Relaxed structures: P-4m2 AlInP2(001) [zincblende (100)] on P212121 BaGeO3(001)

8 cells of AlInP2(001) on 5 of BaGeO3(001), with [1-10] along [010]; the film is strained by +1.5% and +0.8% in the plane and −1.2% along its normal. The learned potential PET-MAD placed the film on the substrate, for up to three pairs of terminations. DFT then relaxed up to 6 Å on each side of the interface, with the rest of the substrate held and the rest of the film rigid, and the same atoms of each slab alone.

The interface (32 Al, 30 Ba, 30 Ge, 32 In, 90 O and 64 P atoms), relaxed in r2SCAN+rVV10:
278
Lattice="0 5.7 0 -22.9686 0 0 0 0 53.76" pbc="T T F"
O -21.89 5.239 7.05
O -17.296 5.239 7.05
O -12.703 5.239 7.05
O -8.109 5.239 7.05
O -3.515 5.239 7.05
Ba -19.666 1.008 7.453
Ba -15.072 1.008 7.453
Ba -10.478 1.008 7.453
Ba -5.884 1.008 7.453
Ba -1.291 1.008 7.453
O -21.894 2.298 7.981
O -17.3 2.298 7.981
O -12.706 2.298 7.981
O -8.113 2.298 7.981
O -3.519 2.298 7.981
Ge -22.184 3.985 8.165
Ge -17.59 3.985 8.165
Ge -12.997 3.985 8.165
Ge -8.403 3.985 8.165
Ge -3.809 3.985 8.165
O -19.388 4.011 8.504
O -14.794 4.011 8.504
O -10.2 4.011 8.504
O -5.606 4.011 8.504
O -1.013 4.011 8.504
O -21.687 4.425 9.865
O -17.093 4.425 9.865
O -12.5 4.425 9.865
O -7.906 4.425 9.865
O -3.312 4.425 9.865
Ge -19.91 4.561 10.133
Ge -15.316 4.561 10.133
Ge -10.722 4.561 10.133
Ge -6.128 4.561 10.133
Ge -1.535 4.561 10.133
O -19.615 0.567 10.217
O -15.021 0.567 10.217
O -10.428 0.567 10.217
O -5.834 0.567 10.217
O -1.24 0.567 10.217
Ba -21.971 1.796 10.938
Ba -17.378 1.796 10.938
Ba -12.784 1.796 10.938
Ba -8.19 1.796 10.938
Ba -3.597 1.796 10.938
O -19.564 3.496 11.437
O -14.97 3.496 11.437
O -10.376 3.496 11.437
O -5.782 3.496 11.437
O -1.189 3.496 11.437
O -21.799 0.644 13.311
O -17.205 0.644 13.311
O -12.611 0.644 13.311
O -8.018 0.644 13.311
O -3.424 0.644 13.311
Ba -19.415 4.665 13.788
Ba -14.821 4.665 13.788
Ba -10.227 4.665 13.788
Ba -5.633 4.665 13.788
Ba -1.04 4.665 13.788
O -21.773 3.449 14.442
O -17.179 3.449 14.442
O -12.585 3.449 14.442
O -7.992 3.449 14.442
O -3.398 3.449 14.442
Ge -21.481 1.754 14.591
Ge -16.887 1.754 14.591
Ge -12.293 1.754 14.591
Ge -7.7 1.754 14.591
Ge -3.106 1.754 14.591
O -19.697 1.648 14.909
O -15.103 1.648 14.909
O -10.509 1.648 14.909
O -5.915 1.648 14.909
O -1.322 1.648 14.909
O -21.993 1.202 16.233
O -17.4 1.202 16.233
O -12.806 1.202 16.233
O -8.212 1.202 16.233
O -3.618 1.202 16.233
Ge -19.184 1.097 16.551
Ge -14.59 1.097 16.551
Ge -9.997 1.097 16.551
Ge -5.403 1.097 16.551
Ge -0.809 1.097 16.551
O -19.476 5.101 16.7
O -14.882 5.101 16.7
O -10.289 5.101 16.7
O -5.695 5.101 16.7
O -1.101 5.101 16.7
Ba -21.712 3.885 17.354
Ba -17.118 3.885 17.354
Ba -12.524 3.885 17.354
Ba -7.93 3.885 17.354
Ba -3.337 3.885 17.354
O -19.502 2.206 17.83
O -14.908 2.206 17.83
O -10.315 2.206 17.83
O -5.721 2.206 17.83
O -1.127 2.206 17.83
O -17.253 5.043 19.639
O -21.997 4.992 19.692
O -12.703 5.022 19.738
O -3.474 4.925 19.834
O -8.074 4.974 19.796
Ba -19.666 0.986 20.121
Ba -15.092 1.037 20.152
Ba -10.514 1.05 20.231
Ba -1.294 0.95 20.179
Ba -5.89 0.998 20.251
O -21.89 2.17 20.806
O -17.328 2.233 20.803
O -12.745 2.242 20.915
Ge -17.646 3.921 20.881
O -3.541 2.128 20.98
O -8.163 2.21 21.006
Ge -22.233 3.85 20.953
Ge -13.063 3.929 21.016
Ge -3.778 3.83 21.126
Ge -8.443 3.91 21.096
O -19.436 4.022 21.08
O -1.031 3.861 21.35
O -14.846 4.029 21.301
O -5.566 3.974 21.412
O -10.226 4.091 21.371
O -17.193 4.559 22.504
O -21.685 4.425 22.566
O -12.597 4.51 22.66
O -7.906 4.462 22.735
O -3.217 4.285 22.803
Ge -19.878 4.467 22.787
O -19.605 0.462 22.898
O -15.104 0.684 22.947
Ge -15.439 4.697 22.854
O -1.175 0.475 22.989
Ge -6.124 4.543 23.013
Ge -1.416 4.473 22.996
Ge -10.831 4.655 22.965
O -5.767 0.517 23.147
O -10.517 0.631 23.155
Ba -21.814 1.599 23.638
Ba -17.535 1.682 23.736
Ba -3.438 1.591 23.827
Ba -8.188 1.685 23.919
Ba -12.99 1.797 23.928
O -19.54 3.229 23.887
O -5.794 3.355 24.238
O -10.52 3.493 24.208
O -15.226 3.701 24.244
O -0.913 3.38 24.252
In -22.795 3.973 26.103
In -5.295 4.02 26.233
In -16.21 4.141 26.175
In -10.695 4.071 26.278
P -20.925 2.5 26.744
P -18.069 5.661 26.685
P -1.161 0.141 26.841
P -12.428 5.677 26.824
P -6.827 0.077 26.863
P -3.537 2.52 26.943
P -14.845 2.324 26.999
P -9.125 2.415 27.038
Al -19.51 4.084 27.998
Al -16.596 1.199 28.196
Al -10.847 1.217 28.235
Al -22.422 1.257 28.166
Al -5.167 1.257 28.216
Al -13.674 4.055 28.229
Al -2.309 4.164 28.219
Al -7.97 4.123 28.274
P -18.083 2.672 29.386
P -20.915 5.509 29.381
P -12.257 2.652 29.519
P -6.532 2.704 29.531
P -0.835 2.724 29.48
P -15.174 5.455 29.491
P -9.442 5.499 29.534
P -3.733 5.551 29.512
In -19.496 1.235 30.961
In -13.756 1.226 31.003
In -7.99 1.257 31.016
In -2.243 1.269 31.005
In -16.65 4.049 30.994
In -22.324 4.114 30.991
In -10.866 4.084 31.05
In -5.106 4.106 31.049
P -20.917 2.667 32.543
P -15.175 2.667 32.543
P -9.433 2.667 32.543
P -3.691 2.667 32.543
P -18.046 5.518 32.543
P -12.304 5.518 32.543
P -6.562 5.518 32.543
P -0.82 5.518 32.543
Al -22.352 1.241 33.82
Al -16.61 1.241 33.82
Al -10.868 1.241 33.82
Al -5.126 1.241 33.82
Al -19.481 4.091 33.82
Al -13.739 4.091 33.82
Al -7.997 4.091 33.82
Al -2.255 4.091 33.82
P -18.047 2.665 35.097
P -12.304 2.665 35.097
P -6.562 2.665 35.097
P -0.82 2.665 35.097
P -20.918 5.515 35.097
P -15.175 5.515 35.097
P -9.433 5.515 35.097
P -3.691 5.515 35.097
In -19.483 1.242 36.629
In -13.741 1.242 36.629
In -7.999 1.242 36.629
In -2.257 1.242 36.629
In -22.354 4.092 36.629
In -16.612 4.092 36.629
In -10.87 4.092 36.629
In -5.128 4.092 36.629
P -20.917 2.667 38.161
P -15.175 2.667 38.161
P -9.433 2.667 38.161
P -3.691 2.667 38.161
P -18.046 5.518 38.161
P -12.304 5.518 38.161
P -6.562 5.518 38.161
P -0.82 5.518 38.161
Al -22.352 1.241 39.438
Al -16.61 1.241 39.438
Al -10.868 1.241 39.438
Al -5.126 1.241 39.438
Al -19.481 4.091 39.438
Al -13.739 4.091 39.438
Al -7.997 4.091 39.438
Al -2.255 4.091 39.438
P -18.047 2.665 40.715
P -12.304 2.665 40.715
P -6.562 2.665 40.715
P -0.82 2.665 40.715
P -20.918 5.515 40.715
P -15.175 5.515 40.715
P -9.433 5.515 40.715
P -3.691 5.515 40.715
In -19.483 1.242 42.247
In -13.741 1.242 42.247
In -7.999 1.242 42.247
In -2.257 1.242 42.247
In -22.354 4.092 42.247
In -16.612 4.092 42.247
In -10.87 4.092 42.247
In -5.128 4.092 42.247
P -20.904 2.658 43.771
P -15.162 2.658 43.771
P -9.419 2.658 43.771
P -3.677 2.658 43.771
P -18.057 5.532 43.772
P -12.315 5.532 43.772
P -6.572 5.532 43.772
P -0.83 5.532 43.772
Al -22.354 1.247 45.074
Al -16.612 1.247 45.074
Al -10.87 1.247 45.074
Al -5.128 1.247 45.074
Al -19.485 4.1 45.071
Al -13.743 4.1 45.071
Al -8.001 4.1 45.071
Al -2.259 4.1 45.071
P -17.812 2.912 46.416
P -12.07 2.912 46.416
P -6.327 2.912 46.416
P -0.585 2.912 46.416
P -21.152 5.288 46.414
P -15.409 5.288 46.414
P -9.667 5.288 46.414
P -3.925 5.288 46.414
In -19.479 1.247 46.7
In -13.737 1.247 46.7
In -7.995 1.247 46.7
In -2.253 1.247 46.7

The strained slab of P-4m2 AlInP2(001) [zincblende (100)] alone (32 Al, 32 In and 64 P atoms), relaxed in r2SCAN+rVV10:
128
Lattice="0 5.7 0 -22.9686 0 0 0 0 33.6" pbc="T T F"
In -22.365 4.08 6.678
In -16.621 4.082 6.678
In -10.879 4.082 6.676
In -5.138 4.083 6.676
P -18.289 0.043 7.01
P -12.546 0.043 7.008
P -6.805 0.045 7.008
P -1.064 0.041 7.009
P -20.697 2.418 7.008
P -14.953 2.421 7.009
P -9.211 2.42 7.008
P -3.471 2.422 7.006
Al -8.008 4.083 8.349
Al -22.364 1.23 8.355
Al -16.62 1.232 8.355
Al -10.878 1.231 8.355
Al -5.136 1.233 8.354
Al -19.493 4.081 8.35
Al -13.749 4.082 8.351
Al -2.267 4.081 8.351
P -12.306 2.665 9.65
P -6.565 2.666 9.649
P -0.823 2.665 9.65
P -18.049 2.665 9.65
P -20.937 5.495 9.651
P -15.195 5.495 9.651
P -9.453 5.496 9.651
P -3.712 5.496 9.65
In -19.494 1.23 11.172
In -13.751 1.231 11.172
In -8.009 1.231 11.172
In -2.267 1.231 11.172
In -22.365 4.08 11.189
In -16.623 4.08 11.189
In -10.88 4.081 11.189
In -5.138 4.08 11.189
P -20.93 2.654 12.714
P -15.188 2.654 12.714
P -9.446 2.654 12.714
P -3.704 2.654 12.714
P -18.059 5.504 12.714
P -12.317 5.504 12.714
P -6.575 5.504 12.714
P -0.833 5.504 12.714
Al -22.366 1.228 13.99
Al -16.623 1.228 13.99
Al -10.881 1.228 13.99
Al -5.139 1.228 13.99
Al -19.494 4.078 13.99
Al -13.752 4.078 13.99
Al -8.01 4.078 13.99
Al -2.268 4.078 13.99
P -18.06 2.652 15.268
P -12.318 2.652 15.268
P -6.576 2.652 15.268
P -0.833 2.652 15.268
P -20.931 5.502 15.268
P -15.189 5.502 15.268
P -9.447 5.502 15.268
P -3.704 5.502 15.268
In -19.497 1.228 16.799
In -13.754 1.228 16.799
In -8.012 1.228 16.799
In -2.27 1.228 16.799
In -22.368 4.078 16.799
In -16.625 4.078 16.799
In -10.883 4.078 16.799
In -5.141 4.078 16.799
P -20.93 2.654 18.332
P -15.188 2.654 18.332
P -9.446 2.654 18.332
P -3.704 2.654 18.332
P -18.059 5.504 18.332
P -12.317 5.504 18.332
P -6.575 5.504 18.332
P -0.833 5.504 18.332
Al -22.366 1.228 19.608
Al -16.623 1.228 19.608
Al -10.881 1.228 19.608
Al -5.139 1.228 19.608
Al -19.494 4.078 19.608
Al -13.752 4.078 19.608
Al -8.01 4.078 19.608
Al -2.268 4.078 19.608
P -18.06 2.652 20.886
P -12.318 2.652 20.886
P -6.576 2.652 20.886
P -0.833 2.652 20.886
P -20.931 5.502 20.886
P -15.189 5.502 20.886
P -9.447 5.502 20.886
P -3.704 5.502 20.886
In -19.497 1.228 22.418
In -13.754 1.228 22.418
In -8.012 1.228 22.418
In -2.27 1.228 22.418
In -22.368 4.078 22.418
In -16.625 4.078 22.418
In -10.883 4.078 22.418
In -5.141 4.078 22.418
P -20.917 2.645 23.942
P -15.175 2.645 23.942
P -9.433 2.645 23.942
P -3.691 2.645 23.942
P -18.07 5.518 23.942
P -12.328 5.518 23.942
P -6.586 5.518 23.942
P -0.844 5.518 23.942
Al -22.367 1.233 25.245
Al -16.625 1.233 25.245
Al -10.883 1.233 25.245
Al -5.141 1.233 25.245
Al -19.498 4.086 25.241
Al -13.756 4.086 25.241
Al -8.014 4.086 25.241
Al -2.272 4.086 25.241
P -17.825 2.898 26.586
P -12.083 2.898 26.586
P -6.341 2.898 26.586
P -0.599 2.898 26.586
P -21.165 5.275 26.585
P -15.423 5.275 26.585
P -9.681 5.275 26.585
P -3.938 5.275 26.585
In -19.493 1.234 26.87
In -13.751 1.234 26.87
In -8.008 1.234 26.87
In -2.266 1.234 26.87
